Relaxed structures from a DFT study of Co(cyclo[C(CHCH3)CHCHCHCH]) adsorbed on Al/Co-terminated CoAl(110)

They can include metastable forms and reference structures, such as a clean host or a free molecule. Learned potentials proposed many of the starting structures, and made any amorphous part.

A slab (Al32C7Co33H8, net moment 3.1 μB), relaxed in rev-vdW-DF2 with the first 32 atoms held:
80
Lattice="9.8332 0 0 -3.2777 9.2708 0 0 0 22.5" pbc="T T F"
Al 0 0 6
Co 2.458 0 6
Al 4.917 0 6
Co 7.375 0 6
Co -0.819 2.318 6
Al 1.639 2.318 6
Co 4.097 2.318 6
Al 6.555 2.318 6
Al -1.639 4.635 6
Co 0.819 4.635 6
Al 3.278 4.635 6
Co 5.736 4.635 6
Co -2.458 6.953 6
Al 0 6.953 6
Co 2.458 6.953 6
Al 4.917 6.953 6
Co 0.819 1.159 8.007
Al 3.278 1.159 8.007
Co 5.736 1.159 8.007
Al 8.194 1.159 8.007
Al 0 3.477 8.007
Co 2.458 3.477 8.007
Al 4.917 3.477 8.007
Co 7.375 3.477 8.007
Co -0.819 5.794 8.007
Al 1.639 5.794 8.007
Co 4.097 5.794 8.007
Al 6.555 5.794 8.007
Al -1.639 8.112 8.007
Co 0.819 8.112 8.007
Al 3.278 8.112 8.007
Co 5.736 8.112 8.007
Al 0 0.003 10.016
Co 7.365 0 10.011
Co -0.817 2.316 9.992
Al 1.634 2.309 10.009
Co 4.092 2.325 10.011
Al 6.556 2.329 10.017
Co 0.814 4.624 9.99
Al 3.275 4.625 10.006
Co 5.724 4.642 10.001
Al 8.183 4.632 9.998
Co -2.456 6.961 9.993
Al 0.002 6.966 10.047
Co 2.47 6.955 10.021
Al 4.932 6.969 9.986
Co -0.804 9.26 10.023
Al 1.639 9.267 10.039
Co 0.818 1.163 11.939
Co 5.72 1.218 11.93
Co 7.372 3.499 11.942
Co -0.878 5.756 11.923
Co 4.115 5.795 11.921
Co 5.714 8.119 11.93
Co 2.456 3.494 11.998
Al 1.552 5.799 12.025
Al 3.258 1.203 12.112
Al 8.194 1.174 12.115
Al -0.015 3.465 12.137
Al 6.543 5.796 12.133
Al -1.652 8.103 12.122
Co 0.848 8.181 12.074
Al 4.922 3.499 12.239
Al 3.264 8.098 12.169
Co 3.04 4.921 13.71
C 1.976 8.026 14.047
H 0.852 8.084 14.041
H 5.475 0.914 14.361
C 2.367 6.738 14.687
H 0.443 5.576 14.802
C 2.502 9.236 14.841
H 3.6 9.253 14.906
C 1.513 5.618 15.002
H 4.579 6.991 15.037
C 3.69 6.373 15.133
C 2.291 4.608 15.645
C 3.639 5.075 15.723
H 2.105 9.225 15.873
H 1.918 3.651 16.001
H 4.481 4.537 16.151

A slab (Al32C7Co33H8, net moment 2.8 μB), relaxed in rev-vdW-DF2 with the first 32 atoms held:
80
Lattice="9.8332 0 0 -3.2777 9.2708 0 0 0 22.5" pbc="T T F"
Al 0 0 6
Co 2.458 0 6
Al 4.917 0 6
Co 7.375 0 6
Co -0.819 2.318 6
Al 1.639 2.318 6
Co 4.097 2.318 6
Al 6.555 2.318 6
Al -1.639 4.635 6
Co 0.819 4.635 6
Al 3.278 4.635 6
Co 5.736 4.635 6
Co -2.458 6.953 6
Al 0 6.953 6
Co 2.458 6.953 6
Al 4.917 6.953 6
Co 0.819 1.159 8.007
Al 3.278 1.159 8.007
Co 5.736 1.159 8.007
Al 8.194 1.159 8.007
Al 0 3.477 8.007
Co 2.458 3.477 8.007
Al 4.917 3.477 8.007
Co 7.375 3.477 8.007
Co -0.819 5.794 8.007
Al 1.639 5.794 8.007
Co 4.097 5.794 8.007
Al 6.555 5.794 8.007
Al -1.639 8.112 8.007
Co 0.819 8.112 8.007
Al 3.278 8.112 8.007
Co 5.736 8.112 8.007
Co 7.368 0.002 9.992
Al 9.822 0.007 10.019
Al 1.634 2.308 9.984
Co 4.091 2.317 10.018
Al 6.548 2.318 10.015
Co 9.007 2.321 9.989
Co 0.82 4.635 10.004
Al 3.296 4.623 10.017
Co 5.735 4.639 10.018
Co -2.448 6.945 10.007
Al 0 6.962 10.025
Co 2.47 6.953 9.99
Al 4.928 6.959 9.983
Co -0.811 9.268 10.001
Al -1.64 4.642 10.053
Al 1.628 9.263 10.056
Co 0.836 1.211 11.927
Co 5.688 8.079 11.927
Co 5.751 1.189 11.96
Co 2.448 3.439 11.975
Co 7.342 3.441 11.955
Al 1.668 5.801 11.99
Co 4.139 5.814 11.969
Al 3.307 1.133 12.137
Al 8.214 1.14 12.137
Al -0.042 3.493 12.071
Al 6.58 5.773 12.145
Co -0.796 5.888 12.054
Co 0.725 7.996 12.092
Al 3.231 8.14 12.087
Al -1.735 8.18 12.052
Al 4.902 3.478 12.268
Co 2.99 4.841 13.713
H -0.511 6.025 13.777
C 0.371 6.801 13.841
C 1.466 5.996 14.528
H -1.099 8.288 14.595
H 3.122 7.501 14.826
H 0.51 3.982 14.882
C -0.156 7.809 14.9
C 1.369 4.638 15.019
C 2.743 6.494 14.987
H 0.579 8.607 15.077
C 2.569 4.309 15.715
C 3.417 5.456 15.694
H -0.334 7.286 15.858
H 4.413 5.526 16.125
H 2.799 3.347 16.167

A slab (Al32C7Co33H8, net moment 2.4 μB), relaxed in rev-vdW-DF2 with the first 32 atoms held:
80
Lattice="9.8332 0 0 -3.2777 9.2708 0 0 0 22.5" pbc="T T F"
Al 0 0 6
Co 2.458 0 6
Al 4.917 0 6
Co 7.375 0 6
Co -0.819 2.318 6
Al 1.639 2.318 6
Co 4.097 2.318 6
Al 6.555 2.318 6
Al -1.639 4.635 6
Co 0.819 4.635 6
Al 3.278 4.635 6
Co 5.736 4.635 6
Co -2.458 6.953 6
Al 0 6.953 6
Co 2.458 6.953 6
Al 4.917 6.953 6
Co 0.819 1.159 8.007
Al 3.278 1.159 8.007
Co 5.736 1.159 8.007
Al 8.194 1.159 8.007
Al 0 3.477 8.007
Co 2.458 3.477 8.007
Al 4.917 3.477 8.007
Co 7.375 3.477 8.007
Co -0.819 5.794 8.007
Al 1.639 5.794 8.007
Co 4.097 5.794 8.007
Al 6.555 5.794 8.007
Al -1.639 8.112 8.007
Co 0.819 8.112 8.007
Al 3.278 8.112 8.007
Co 5.736 8.112 8.007
Co 2.461 0.009 9.995
Al 4.932 0.013 9.981
Al 9.825 0.01 10.047
Co -0.803 2.309 10.02
Co 4.089 2.32 9.995
Al 6.547 2.327 10.02
Al -1.638 4.632 10.005
Co 0.818 4.634 10.01
Al 3.274 4.638 10.013
Co 5.732 4.638 9.989
Al 0.011 6.936 10.011
Co 7.362 6.945 9.979
Co 2.455 6.957 10.002
Al 4.909 6.954 10.043
Co 4.112 9.264 10.006
Al 1.632 2.315 10.06
Co 5.706 1.139 11.931
Co 7.387 3.516 11.937
Co 4.067 5.765 11.949
Al -1.674 8.089 11.922
Co 0.85 8.147 11.946
Co 2.473 3.519 11.954
Co -0.82 5.788 11.989
Al 3.249 1.169 12.103
Al 8.134 1.215 12.069
Al 0.011 3.494 12.123
Al 4.932 3.466 12.136
Al 6.532 5.801 12.097
Al 3.272 8.098 12.117
Co 5.727 8.138 12.062
Co 0.791 1.12 12.152
Al 1.625 5.822 12.222
Co -0.335 7.476 13.703
C 9.647 0.387 13.913
C 6.254 8.18 14.053
C 1.199 0.784 14.191
H 8.823 0.995 14.319
H 5.36 7.767 14.533
H 1.417 1.759 14.634
C -2.29 7.73 14.616
C -1.422 8.855 14.8
H 4.027 1.318 14.855
H -2.213 6.802 15.192
C -0.131 8.67 15.36
H 5.167 0.148 15.536
C 4.13 0.51 15.594
H -0.053 7.832 16.073
H 3.984 0.949 16.598

A slab (Al32C7Co33H8, net moment 2.1 μB), relaxed in rev-vdW-DF2 with the first 32 atoms held:
80
Lattice="9.8332 0 0 -3.2777 9.2708 0 0 0 22.5" pbc="T T F"
Al 0 0 6
Co 2.458 0 6
Al 4.917 0 6
Co 7.375 0 6
Co -0.819 2.318 6
Al 1.639 2.318 6
Co 4.097 2.318 6
Al 6.555 2.318 6
Al -1.639 4.635 6
Co 0.819 4.635 6
Al 3.278 4.635 6
Co 5.736 4.635 6
Co -2.458 6.953 6
Al 0 6.953 6
Co 2.458 6.953 6
Al 4.917 6.953 6
Co 0.819 1.159 8.007
Al 3.278 1.159 8.007
Co 5.736 1.159 8.007
Al 8.194 1.159 8.007
Al 0 3.477 8.007
Co 2.458 3.477 8.007
Al 4.917 3.477 8.007
Co 7.375 3.477 8.007
Co -0.819 5.794 8.007
Al 1.639 5.794 8.007
Co 4.097 5.794 8.007
Al 6.555 5.794 8.007
Al -1.639 8.112 8.007
Co 0.819 8.112 8.007
Al 3.278 8.112 8.007
Co 5.736 8.112 8.007
Al 0.001 0.01 10.003
Co 2.455 0.005 9.992
Al 1.636 2.316 10.018
Co 4.097 2.31 9.989
Co 8.995 2.33 10.013
Co 0.819 4.632 9.993
Al 3.264 4.621 9.984
Co 5.73 4.64 10.004
Al 8.193 4.625 10.05
Co 2.473 6.947 10.008
Co -2.46 6.961 10
Al 0.011 6.962 10.004
Al 4.916 6.965 10.014
Al 1.64 9.263 10.016
Co 4.102 9.268 10.015
Al 6.56 2.325 10.057
Co 0.801 1.147 11.935
Co 5.715 1.115 11.944
Co 2.478 3.486 11.93
Co -0.76 5.83 11.92
Co 4.089 5.781 11.937
Co 0.83 8.108 11.945
Co 5.736 8.109 11.996
Al 3.261 1.152 12.134
Al 8.178 1.153 12.122
Al 0.027 3.478 12.101
Al 4.926 3.454 12.064
Co 7.378 3.5 12.14
Al 1.654 5.807 12.144
Al 6.622 5.765 12.057
Al -1.62 8.12 12.124
Al 3.274 8.098 12.249
Co 5.176 6.705 13.717
C 7.05 3.997 14.232
H 8.103 4.25 14.434
H 5.696 2.319 14.736
C 6.24 5.154 14.73
H 7.414 1.923 14.823
H -2.07 6.8 14.937
C 6.683 2.723 15.011
H 4.159 4.312 14.98
C 4.843 5.149 15.099
C 6.735 6.471 15.082
C 4.505 6.416 15.662
C 5.681 7.232 15.663
H 3.52 6.71 16.017
H 5.754 8.256 16.021
H 6.673 2.929 16.099

A slab (Al32C7Co33H8), relaxed in rev-vdW-DF2 with the first 32 atoms held:
80
Lattice="9.8332 0 0 -3.2777 9.2708 0 0 0 22.5" pbc="T T F"
Al 0 0 6
Co 2.458 0 6
Al 4.917 0 6
Co 7.375 0 6
Co -0.819 2.318 6
Al 1.639 2.318 6
Co 4.097 2.318 6
Al 6.555 2.318 6
Al -1.639 4.635 6
Co 0.819 4.635 6
Al 3.278 4.635 6
Co 5.736 4.635 6
Co -2.458 6.953 6
Al 0 6.953 6
Co 2.458 6.953 6
Al 4.917 6.953 6
Co 0.819 1.159 8.007
Al 3.278 1.159 8.007
Co 5.736 1.159 8.007
Al 8.194 1.159 8.007
Al 0 3.477 8.007
Co 2.458 3.477 8.007
Al 4.917 3.477 8.007
Co 7.375 3.477 8.007
Co -0.819 5.794 8.007
Al 1.639 5.794 8.007
Co 4.097 5.794 8.007
Al 6.555 5.794 8.007
Al -1.639 8.112 8.007
Co 0.819 8.112 8.007
Al 3.278 8.112 8.007
Co 5.736 8.112 8.007
Co 2.47 0 9.988
Al 4.924 0.014 10.002
Co 7.373 0.004 9.992
Al 9.825 0.012 10.016
Co -0.812 2.323 10.016
Al 1.643 2.314 10.033
Co 4.093 2.315 10.007
Al 6.558 2.319 10.025
Co 0.806 4.646 10.006
Al 3.28 4.638 10.006
Co 5.744 4.63 9.992
Al 4.9 6.944 9.997
Co 7.377 6.934 9.984
Co 2.447 6.961 9.977
Al -1.63 4.646 10.075
Al -0.007 6.945 10.069
Co 5.741 1.159 11.945
Co 2.451 3.525 11.934
Co 4.079 5.795 11.937
Co 5.656 8.089 11.909
Co 0.824 1.163 11.982
Co 7.363 3.461 11.97
Al -1.793 8.099 11.969
Co 0.867 8.177 11.957
Al 8.195 1.147 12.136
Al 0.01 3.483 12.107
Al 4.904 3.485 12.124
Al 1.645 5.826 12.073
Al 6.504 5.786 12.081
Al 3.268 8.101 12.12
Al 3.268 1.234 12.194
Co -0.871 5.8 12.255
Co -0.431 8.636 13.718
C -0.849 5.531 14.351
H 0.083 4.976 14.543
H 7.7 3.774 14.556
H 6.85 5.303 14.838
C -0.688 6.904 14.846
C 7.811 4.785 14.984
H 7.03 7.698 14.983
H 1.549 7.129 15.062
C 0.561 7.578 15.145
C -1.738 7.867 15.126
C 0.271 8.889 15.633
C -1.151 9.063 15.622
H 4.281 0.357 15.95
H 1.592 0.694 15.909
H 7.964 4.679 16.076

A slab (Al32C7Co33H8, net moment 3.3 μB), relaxed in rev-vdW-DF2 with the first 32 atoms held:
80
Lattice="9.8332 0 0 -3.2777 9.2708 0 0 0 22.5" pbc="T T F"
Al 0 0 6
Co 2.458 0 6
Al 4.917 0 6
Co 7.375 0 6
Co -0.819 2.318 6
Al 1.639 2.318 6
Co 4.097 2.318 6
Al 6.555 2.318 6
Al -1.639 4.635 6
Co 0.819 4.635 6
Al 3.278 4.635 6
Co 5.736 4.635 6
Co -2.458 6.953 6
Al 0 6.953 6
Co 2.458 6.953 6
Al 4.917 6.953 6
Co 0.819 1.159 8.007
Al 3.278 1.159 8.007
Co 5.736 1.159 8.007
Al 8.194 1.159 8.007
Al 0 3.477 8.007
Co 2.458 3.477 8.007
Al 4.917 3.477 8.007
Co 7.375 3.477 8.007
Co -0.819 5.794 8.007
Al 1.639 5.794 8.007
Co 4.097 5.794 8.007
Al 6.555 5.794 8.007
Al -1.639 8.112 8.007
Co 0.819 8.112 8.007
Al 3.278 8.112 8.007
Co 5.736 8.112 8.007
Co 2.44 0.013 10.017
Co -0.805 2.322 10.011
Al 1.643 2.318 10.047
Co 4.101 2.315 9.999
Al 6.544 2.326 10.01
Al -1.632 4.65 9.988
Co 0.828 4.632 9.988
Al 3.282 4.633 10.005
Co 5.739 4.633 9.999
Al 0.009 6.946 10.012
Co 2.464 6.946 9.988
Al 4.917 6.949 10.047
Co 7.356 6.966 10.017
Al -3.273 9.268 10.05
Al 1.628 9.259 9.988
Co 4.098 9.256 10.012
Co 2.494 3.516 11.946
Co 4.072 5.748 11.946
Co -0.826 5.77 11.926
Co 0.84 8.126 11.925
Co 5.706 1.135 11.966
Al 8.204 1.153 11.971
Co 7.386 3.51 11.964
Co 0.809 1.134 12.113
Al 3.284 1.177 12.091
Al 0.025 3.488 12.089
Al 1.621 5.806 12.148
Al 6.54 5.783 12.092
Al -1.583 8.072 12.055
Al 3.276 8.084 12.09
Co 5.752 8.133 12.113
Al 4.928 3.469 12.188
Co 6.902 2.066 13.673
C 0.942 0.246 13.978
C 0.088 1.415 14.046
C 6.621 8.298 13.98
C 5.245 8.74 14.043
C 8.525 0.945 14.366
H 1.909 0.219 14.489
H 0.454 2.319 14.54
H 6.955 7.392 14.495
H 4.493 8.12 14.541
C 7.695 1.51 15.386
H 8.594 3.486 15.612
H 6.995 0.812 15.867
C 8.108 2.704 16.215
H 7.236 3.158 16.706
H 8.819 2.409 17.009
